Relaxed structures: LaZnSi

Biaxial strain was applied to LaZnSi in the (0001) plane. Positive strain is tensile. Indices refer to the conventional cell of the ordered crystal (P-6m2). The atoms and the rest of the lattice relaxed, so that the only stress is the imposed one.

LaZnSi (P-6m2), relaxed in r2SCAN+rVV10 (VASP):
{"group": "P-6m2", "cell": {"a": 4.201, "c": 4.397}, "sites": [["La", "1a", 0, 0, 0], ["Si", "1f", "2/3", "1/3", 0.5], ["Zn", "1d", "1/3", "2/3", 0.5]]}

LaZnSi (P-6m2), +1% biaxial strain in the (0001) plane, relaxed in r2SCAN (our DFT code):
{"group": "P-6m2", "cell": {"a": 4.252, "c": 4.394}, "sites": [["La", "1a", 0, 0, 0], ["Si", "1f", "2/3", "1/3", 0.5], ["Zn", "1d", "1/3", "2/3", 0.5]]}

LaZnSi (P-6m2), +1% biaxial strain in the (0001) plane, relaxed in PBEsol (our DFT code):
{"group": "P-6m2", "cell": {"a": 4.221, "c": 4.286}, "sites": [["La", "1a", 0, 0, 0], ["Si", "1f", "2/3", "1/3", 0.5], ["Zn", "1d", "1/3", "2/3", 0.5]]}

LaZnSi (P-6m2), +1% biaxial strain in the (0001) plane, relaxed in r2SCAN-L (VASP):
{"group": "P-6m2", "cell": {"a": 4.247, "c": 4.362}, "sites": [["La", "1a", 0, 0, 0], ["Si", "1f", "2/3", "1/3", 0.5], ["Zn", "1d", "1/3", "2/3", 0.5]]}

LaZnSi (P-6m2), +1% biaxial strain in the (0001) plane, relaxed in r2SCAN+rVV10 (VASP):
{"group": "P-6m2", "cell": {"a": 4.243, "c": 4.369}, "sites": [["La", "1a", 0, 0, 0], ["Si", "1f", "2/3", "1/3", 0.5], ["Zn", "1d", "1/3", "2/3", 0.5]]}

LaZnSi (P-6m2), +1% biaxial strain in the (0001) plane, relaxed in HSE06 (our DFT code):
{"group": "P-6m2", "cell": {"a": 4.275, "c": 4.36}, "sites": [["La", "1a", 0, 0, 0], ["Si", "1f", "2/3", "1/3", 0.5], ["Zn", "1d", "1/3", "2/3", 0.5]]}

LaZnSi (P-6m2), +1% biaxial strain in the (0001) plane, relaxed in LDA (CP2K):
{"group": "P-6m2", "cell": {"a": 4.191, "c": 4.276}, "sites": [["La", "1a", 0, 0, 0], ["Si", "1f", "2/3", "1/3", 0.5], ["Zn", "1d", "1/3", "2/3", 0.5]]}

LaZnSi (P-6m2), +2% biaxial strain in the (0001) plane, relaxed in r2SCAN (our DFT code):
{"group": "P-6m2", "cell": {"a": 4.294, "c": 4.367}, "sites": [["La", "1a", 0, 0, 0], ["Si", "1f", "2/3", "1/3", 0.5], ["Zn", "1d", "1/3", "2/3", 0.5]]}

LaZnSi (P-6m2), +2% biaxial strain in the (0001) plane, relaxed in PBEsol (our DFT code):
{"group": "P-6m2", "cell": {"a": 4.263, "c": 4.255}, "sites": [["La", "1a", 0, 0, 0], ["Si", "1f", "2/3", "1/3", 0.5], ["Zn", "1d", "1/3", "2/3", 0.5]]}

LaZnSi (P-6m2), +2% biaxial strain in the (0001) plane, relaxed in r2SCAN-L (VASP):
{"group": "P-6m2", "cell": {"a": 4.289, "c": 4.333}, "sites": [["La", "1a", 0, 0, 0], ["Si", "1f", "2/3", "1/3", 0.5], ["Zn", "1d", "1/3", "2/3", 0.5]]}

LaZnSi (P-6m2), +2% biaxial strain in the (0001) plane, relaxed in r2SCAN+rVV10 (VASP):
{"group": "P-6m2", "cell": {"a": 4.285, "c": 4.34}, "sites": [["La", "1a", 0, 0, 0], ["Si", "1f", "2/3", "1/3", 0.5], ["Zn", "1d", "1/3", "2/3", 0.5]]}

LaZnSi (P-6m2), +2% biaxial strain in the (0001) plane, relaxed in HSE06 (our DFT code):
{"group": "P-6m2", "cell": {"a": 4.317, "c": 4.336}, "sites": [["La", "1a", 0, 0, 0], ["Si", "1f", "2/3", "1/3", 0.5], ["Zn", "1d", "1/3", "2/3", 0.5]]}

LaZnSi (P-6m2), +2% biaxial strain in the (0001) plane, relaxed in LDA (CP2K):
{"group": "P-6m2", "cell": {"a": 4.233, "c": 4.246}, "sites": [["La", "1a", 0, 0, 0], ["Si", "1f", "2/3", "1/3", 0.5], ["Zn", "1d", "1/3", "2/3", 0.5]]}

LaZnSi (P-6m2), +3% biaxial strain in the (0001) plane, relaxed in r2SCAN (our DFT code):
{"group": "P-6m2", "cell": {"a": 4.336, "c": 4.34}, "sites": [["La", "1a", 0, 0, 0], ["Si", "1f", "2/3", "1/3", 0.5], ["Zn", "1d", "1/3", "2/3", 0.5]]}

LaZnSi (P-6m2), +3% biaxial strain in the (0001) plane, relaxed in PBEsol (our DFT code):
{"group": "P-6m2", "cell": {"a": 4.305, "c": 4.224}, "sites": [["La", "1a", 0, 0, 0], ["Si", "1f", "2/3", "1/3", 0.5], ["Zn", "1d", "1/3", "2/3", 0.5]]}

LaZnSi (P-6m2), +3% biaxial strain in the (0001) plane, relaxed in LDA (VASP):
{"group": "P-6m2", "cell": {"a": 4.27, "c": 4.192}, "sites": [["La", "1a", 0, 0, 0], ["Si", "1f", "2/3", "1/3", 0.5], ["Zn", "1d", "1/3", "2/3", 0.5]]}

LaZnSi (P-6m2), +3% biaxial strain in the (0001) plane, relaxed in r2SCAN-L (VASP):
{"group": "P-6m2", "cell": {"a": 4.332, "c": 4.308}, "sites": [["La", "1a", 0, 0, 0], ["Si", "1f", "2/3", "1/3", 0.5], ["Zn", "1d", "1/3", "2/3", 0.5]]}

LaZnSi (P-6m2), +3% biaxial strain in the (0001) plane, relaxed in r2SCAN+rVV10 (VASP):
{"group": "P-6m2", "cell": {"a": 4.327, "c": 4.317}, "sites": [["La", "1a", 0, 0, 0], ["Si", "1f", "2/3", "1/3", 0.5], ["Zn", "1d", "1/3", "2/3", 0.5]]}

LaZnSi (P-6m2), +3% biaxial strain in the (0001) plane, relaxed in HSE06 (our DFT code):
{"group": "P-6m2", "cell": {"a": 4.359, "c": 4.313}, "sites": [["La", "1a", 0, 0, 0], ["Si", "1f", "2/3", "1/3", 0.5], ["Zn", "1d", "1/3", "2/3", 0.5]]}

LaZnSi (P-6m2), +3% biaxial strain in the (0001) plane, other dimensions held, relaxed in r2SCAN (our DFT code):
{"group": "P-6m2", "cell": {"a": 4.336, "c": 4.422}, "sites": [["La", "1a", 0, 0, 0], ["Si", "1f", "2/3", "1/3", 0.5], ["Zn", "1d", "1/3", "2/3", 0.5]]}

LaZnSi (P-6m2), +3% biaxial strain in the (0001) plane, other dimensions held, relaxed in PBEsol (our DFT code):
{"group": "P-6m2", "cell": {"a": 4.305, "c": 4.317}, "sites": [["La", "1a", 0, 0, 0], ["Si", "1f", "2/3", "1/3", 0.5], ["Zn", "1d", "1/3", "2/3", 0.5]]}

LaZnSi (P-6m2), +3% biaxial strain in the (0001) plane, other dimensions held, relaxed in r2SCAN-L (VASP):
{"group": "P-6m2", "cell": {"a": 4.332, "c": 4.392}, "sites": [["La", "1a", 0, 0, 0], ["Si", "1f", "2/3", "1/3", 0.5], ["Zn", "1d", "1/3", "2/3", 0.5]]}

LaZnSi (P-6m2), +3% biaxial strain in the (0001) plane, other dimensions held, relaxed in r2SCAN+rVV10 (VASP):
{"group": "P-6m2", "cell": {"a": 4.327, "c": 4.397}, "sites": [["La", "1a", 0, 0, 0], ["Si", "1f", "2/3", "1/3", 0.5], ["Zn", "1d", "1/3", "2/3", 0.5]]}

LaZnSi (P-6m2), +3% biaxial strain in the (0001) plane, other dimensions held, relaxed in HSE06 (our DFT code):
{"group": "P-6m2", "cell": {"a": 4.359, "c": 4.386}, "sites": [["La", "1a", 0, 0, 0], ["Si", "1f", "2/3", "1/3", 0.5], ["Zn", "1d", "1/3", "2/3", 0.5]]}

LaZnSi (P-6m2), +3% biaxial strain in the (0001) plane, other dimensions held, relaxed in LDA (CP2K):
{"group": "P-6m2", "cell": {"a": 4.274, "c": 4.306}, "sites": [["La", "1a", 0, 0, 0], ["Si", "1f", "2/3", "1/3", 0.5], ["Zn", "1d", "1/3", "2/3", 0.5]]}
